Relaxed surfaces of CsAg2Te2 (P-1)

Miller indices refer to the conventional cell with roughly a = 4.9 Å, b = 10.1 Å, c = 15.0 Å, alpha = 78.3°, beta = 80.8°, gamma = 76.1°. A slab's termination, or an adsorbate's site, needn't be the most stable one. Unless it was free, the lattice is the bulk crystal's, which may come from another functional.

A (011) slab (8 Ag, 4 Cs and 8 Te atoms), relaxed in r2SCAN:
20
Lattice="4.8823 0 0 0.0362 16.3357 0 0 0 22.7681" pbc="T T F"
Cs 0.364 0.104 8.432
Cs 0.382 8.272 8.432
Te 4.527 4.441 8.781
Te 4.545 12.608 8.781
Ag 2.105 5.046 9.964
Ag 2.123 13.214 9.964
Te 2.817 1.573 10.782
Te 2.835 9.741 10.782
Ag 0.393 3.062 11.287
Ag 0.411 11.23 11.287
Ag 4.48 5.782 11.481
Ag 4.498 13.95 11.481
Te 2.057 7.271 11.986
Te 2.075 15.439 11.986
Ag 2.768 3.798 12.804
Ag 2.787 11.966 12.804
Te 0.346 4.404 13.987
Te 0.364 12.572 13.987
Cs 4.491 0.572 14.336
Cs 4.509 8.74 14.337

A (011) slab with CO2H added as an adsorbate (16 Ag, 1 C, 8 Cs, 1 H, 2 O and 16 Te atoms, net moment 0.3 μB), relaxed in r2SCAN with the first 20 atoms held:
44
Lattice="9.7646 0 0 0.0362 16.3357 0 0 0 22.7681" pbc="T T F"
Cs 0.364 0.104 7.182
Cs 5.247 0.104 7.182
Cs 0.382 8.272 7.182
Cs 5.265 8.272 7.182
Te 4.527 4.441 7.531
Te 9.409 4.441 7.531
Te 4.545 12.608 7.531
Te 9.427 12.608 7.531
Ag 2.105 5.046 8.714
Ag 6.987 5.046 8.714
Ag 2.123 13.214 8.714
Ag 7.005 13.214 8.714
Te 2.817 1.573 9.532
Te 7.699 1.573 9.532
Te 2.835 9.741 9.532
Te 7.717 9.741 9.532
Ag 0.393 3.062 10.037
Ag 5.276 3.062 10.037
Ag 0.411 11.23 10.037
Ag 5.294 11.23 10.037
Ag 9.359 5.843 10.123
Ag 4.38 5.735 10.23
Ag 9.436 14.014 10.216
Ag 4.557 13.962 10.275
Te 2.027 7.272 10.727
Te 6.916 7.267 10.692
Te 2.18 15.426 10.755
Te 7.021 15.436 10.773
Ag 7.689 3.883 11.497
Ag 2.836 11.904 11.535
Ag 7.783 11.974 11.489
Ag 2.747 3.03 12.064
Te 5.26 4.494 12.618
Te 0.392 4.578 12.589
Te 5.355 12.209 12.759
Te 0.446 12.546 12.762
Cs 9.336 8.708 13.089
Cs 9.302 0.842 13.19
Cs 4.471 8.449 13.19
H 4.84 2.014 13.657
C 2.979 1.694 13.813
O 4.277 1.422 14.192
Cs 3.36 14.732 14.429
O 2.14 1.079 14.469

A (011) slab with CO2H added as an adsorbate (16 Ag, 1 C, 8 Cs, 1 H, 2 O and 16 Te atoms), relaxed in r2SCAN with the first 20 atoms held:
44
Lattice="9.7646 0 0 0.0362 16.3357 0 0 0 22.7681" pbc="T T F"
Cs 0.364 0.104 7.182
Cs 5.247 0.104 7.182
Cs 0.382 8.272 7.182
Cs 5.265 8.272 7.182
Te 4.527 4.441 7.531
Te 9.409 4.441 7.531
Te 4.545 12.608 7.531
Te 9.427 12.608 7.531
Ag 2.105 5.046 8.714
Ag 6.987 5.046 8.714
Ag 2.123 13.214 8.714
Ag 7.005 13.214 8.714
Te 2.817 1.573 9.532
Te 7.699 1.573 9.532
Te 2.835 9.741 9.532
Te 7.717 9.741 9.532
Ag 0.393 3.062 10.037
Ag 5.276 3.062 10.037
Ag 0.411 11.23 10.037
Ag 5.294 11.23 10.037
Ag 4.478 5.892 10.025
Ag 9.425 5.765 10.22
Ag 9.357 13.997 10.241
Ag 4.425 13.951 10.267
Te 6.857 15.43 10.707
Te 2.066 7.241 10.764
Te 2.012 15.49 10.774
Te 6.925 6.94 10.904
Ag 2.79 3.908 11.395
Ag 7.736 11.941 11.446
Ag 7.706 3.844 11.476
Ag 2.768 11.965 11.558
Te 5.312 12.356 12.738
Te 0.44 4.285 12.81
Te 0.384 12.637 12.776
Te 5.253 4.118 12.878
Cs 4.524 8.717 13.048
Cs 9.349 8.809 13.014
Cs 8.86 0.646 13.265
H 2.851 2.756 13.721
C 4.714 2.253 13.896
O 3.397 2.054 14.139
Cs 3.647 15.232 14.093
O 5.503 1.415 14.268

A (011) slab with CO2H added as an adsorbate (16 Ag, 1 C, 8 Cs, 1 H, 2 O and 16 Te atoms, net moment 1 μB), relaxed in r2SCAN with the first 20 atoms held:
44
Lattice="9.7646 0 0 0.0362 16.3357 0 0 0 22.7681" pbc="T T F"
Cs 0.364 0.104 7.182
Cs 5.247 0.104 7.182
Cs 0.382 8.272 7.182
Cs 5.265 8.272 7.182
Te 4.527 4.441 7.531
Te 9.409 4.441 7.531
Te 4.545 12.608 7.531
Te 9.427 12.608 7.531
Ag 2.105 5.046 8.714
Ag 6.987 5.046 8.714
Ag 2.123 13.214 8.714
Ag 7.005 13.214 8.714
Te 2.817 1.573 9.532
Te 7.699 1.573 9.532
Te 2.835 9.741 9.532
Te 7.717 9.741 9.532
Ag 0.393 3.062 10.037
Ag 5.276 3.062 10.037
Ag 0.411 11.23 10.037
Ag 5.294 11.23 10.037
Ag 4.472 5.904 10.024
Ag 9.421 5.805 10.165
Ag 9.362 14.014 10.221
Ag 4.415 13.978 10.258
Te 6.857 15.444 10.71
Te 2.064 7.257 10.78
Te 2 15.513 10.792
Te 6.887 6.84 11.034
Ag 2.816 3.899 11.397
Ag 7.749 11.941 11.441
Ag 7.717 3.901 11.475
Ag 2.785 11.961 11.549
Te 5.33 12.413 12.718
Te 0.467 4.29 12.793
Te 0.402 12.636 12.763
Te 5.244 3.98 12.927
Cs 4.526 8.764 13.049
Cs 9.329 8.804 13.013
Cs 8.69 0.754 13.335
H 2.791 2.645 13.671
C 4.641 2.116 13.906
O 3.314 1.928 14.094
Cs 3.461 15.116 14.178
O 5.404 1.264 14.308

A (011) slab with CO2H added as an adsorbate (16 Ag, 1 C, 8 Cs, 1 H, 2 O and 16 Te atoms), relaxed in r2SCAN with the first 20 atoms held:
44
Lattice="9.7646 0 0 0.0362 16.3357 0 0 0 22.7681" pbc="T T F"
Cs 0.364 0.104 7.182
Cs 5.247 0.104 7.182
Cs 0.382 8.272 7.182
Cs 5.265 8.272 7.182
Te 4.527 4.441 7.531
Te 9.409 4.441 7.531
Te 4.545 12.608 7.531
Te 9.427 12.608 7.531
Ag 2.105 5.046 8.714
Ag 6.987 5.046 8.714
Ag 2.123 13.214 8.714
Ag 7.005 13.214 8.714
Te 2.817 1.573 9.532
Te 7.699 1.573 9.532
Te 2.835 9.741 9.532
Te 7.717 9.741 9.532
Ag 0.393 3.062 10.037
Ag 5.276 3.062 10.037
Ag 0.411 11.23 10.037
Ag 5.294 11.23 10.037
Ag 4.481 13.991 10.096
Ag 4.47 5.739 10.232
Ag 9.321 5.731 10.31
Ag 9.36 13.884 10.343
Te 2.027 7.209 10.662
Te 6.897 7.233 10.701
Te 2.081 15.348 10.745
Te 6.928 15.33 10.704
Ag 7.605 3.758 11.533
Ag 2.704 3.853 11.537
Ag 7.665 11.826 11.494
Ag 2.721 12.076 11.488
Te 0.277 4.33 12.797
Te 5.183 4.379 12.762
Te 5.227 11.882 12.943
Te 0.266 12.44 12.857
Cs 9.282 0.466 13.135
Cs 4.405 0.716 13.104
Cs 9.351 8.575 13.101
Cs 4.383 8.019 13.358
H 7.604 13.309 13.769
C 5.734 13.703 14.067
O 7.032 13.936 14.268
O 4.899 14.443 14.517

A (011) slab with CO2H added as an adsorbate (16 Ag, 1 C, 8 Cs, 1 H, 2 O and 16 Te atoms), relaxed in r2SCAN with the first 20 atoms held:
44
Lattice="9.7646 0 0 0.0362 16.3357 0 0 0 22.7681" pbc="T T F"
Cs 0.364 0.104 7.182
Cs 5.247 0.104 7.182
Cs 0.382 8.272 7.182
Cs 5.265 8.272 7.182
Te 4.527 4.441 7.531
Te 9.409 4.441 7.531
Te 4.545 12.608 7.531
Te 9.427 12.608 7.531
Ag 2.105 5.046 8.714
Ag 6.987 5.046 8.714
Ag 2.123 13.214 8.714
Ag 7.005 13.214 8.714
Te 2.817 1.573 9.532
Te 7.699 1.573 9.532
Te 2.835 9.741 9.532
Te 7.717 9.741 9.532
Ag 0.393 3.062 10.037
Ag 5.276 3.062 10.037
Ag 0.411 11.23 10.037
Ag 5.294 11.23 10.037
Ag 9.357 5.878 9.995
Ag 4.538 5.76 10.268
Ag 4.463 13.929 10.28
Ag 9.36 13.9 10.269
Te 2.069 7.154 10.707
Te 2.01 15.394 10.727
Te 6.935 15.395 10.673
Te 6.977 7.185 10.758
Ag 2.778 3.834 11.378
Ag 7.627 3.741 11.53
Ag 2.78 11.955 11.507
Ag 7.61 11.98 11.554
Te 5.164 4.305 12.814
Te 0.341 12.324 12.785
Te 5.205 12.563 12.791
Te 0.379 4.352 12.853
Cs 4.502 8.761 13.035
Cs 4.409 0.431 13.137
Cs 9.404 8.69 13.083
Cs 9.095 15.731 13.661
H 2.758 3.276 13.959
C 0.922 2.735 14.22
O 2.239 2.62 14.478
O 0.147 1.98 14.75

A (011) slab with CO2H added as an adsorbate (16 Ag, 1 C, 8 Cs, 1 H, 2 O and 16 Te atoms), relaxed in r2SCAN with the first 20 atoms held:
44
Lattice="9.7646 0 0 0.0362 16.3357 0 0 0 22.7681" pbc="T T F"
Cs 0.364 0.104 7.182
Cs 5.247 0.104 7.182
Cs 0.382 8.272 7.182
Cs 5.265 8.272 7.182
Te 4.527 4.441 7.531
Te 9.409 4.441 7.531
Te 4.545 12.608 7.531
Te 9.427 12.608 7.531
Ag 2.105 5.046 8.714
Ag 6.987 5.046 8.714
Ag 2.123 13.214 8.714
Ag 7.005 13.214 8.714
Te 2.817 1.573 9.532
Te 7.699 1.573 9.532
Te 2.835 9.741 9.532
Te 7.717 9.741 9.532
Ag 0.393 3.062 10.037
Ag 5.276 3.062 10.037
Ag 0.411 11.23 10.037
Ag 5.294 11.23 10.037
Ag 4.487 5.803 10.206
Ag 9.37 5.803 10.21
Ag 4.587 14.003 10.235
Ag 9.45 14.001 10.225
Te 2.09 7.273 10.736
Te 6.971 7.273 10.737
Te 2.194 15.437 10.748
Te 7.082 15.451 10.78
Ag 2.813 3.74 11.532
Ag 7.694 3.74 11.526
Ag 2.834 11.973 11.51
Ag 7.715 11.963 11.51
Te 0.383 4.443 12.669
Te 5.27 4.454 12.666
Te 0.405 12.529 12.697
Te 5.29 12.521 12.701
Cs 4.535 8.695 13.174
Cs 9.418 8.7 13.169
Cs 9.613 0.45 13.602
Cs 4.534 0.463 13.606
O 2.037 0.423 15.279
C 2.73 0.383 16.342
O 3.97 0.373 16.419
H 2.155 0.356 17.296

A (011) slab (16 Ag, 8 Cs and 16 Te atoms), relaxed in r2SCAN with the first 20 atoms held:
40
Lattice="9.7646 0 0 0.0362 16.3357 0 0 0 22.7681" pbc="T T F"
Cs 0.364 0.104 7.182
Cs 5.247 0.104 7.182
Cs 0.382 8.272 7.182
Cs 5.265 8.272 7.182
Te 4.527 4.441 7.531
Te 9.409 4.441 7.531
Te 4.545 12.608 7.531
Te 9.427 12.608 7.531
Ag 2.105 5.046 8.714
Ag 6.987 5.046 8.714
Ag 2.123 13.214 8.714
Ag 7.005 13.214 8.714
Te 2.817 1.573 9.532
Te 7.699 1.573 9.532
Te 2.835 9.741 9.532
Te 7.717 9.741 9.532
Ag 0.393 3.062 10.037
Ag 5.276 3.062 10.037
Ag 0.411 11.23 10.037
Ag 5.294 11.23 10.037
Ag 4.467 5.789 10.225
Ag 9.349 5.789 10.225
Ag 4.492 13.955 10.227
Ag 9.375 13.955 10.227
Te 2.039 7.277 10.738
Te 6.92 7.277 10.738
Te 2.068 15.443 10.74
Te 6.951 15.441 10.739
Ag 2.784 11.971 11.546
Ag 7.666 11.971 11.546
Ag 2.767 3.798 11.551
Ag 7.649 3.795 11.551
Te 0.346 4.409 12.731
Te 5.229 4.409 12.73
Te 0.364 12.577 12.733
Te 5.247 12.578 12.733
Cs 4.491 0.577 13.093
Cs 9.37 0.57 13.099
Cs 4.485 8.747 13.096
Cs 9.367 8.746 13.096
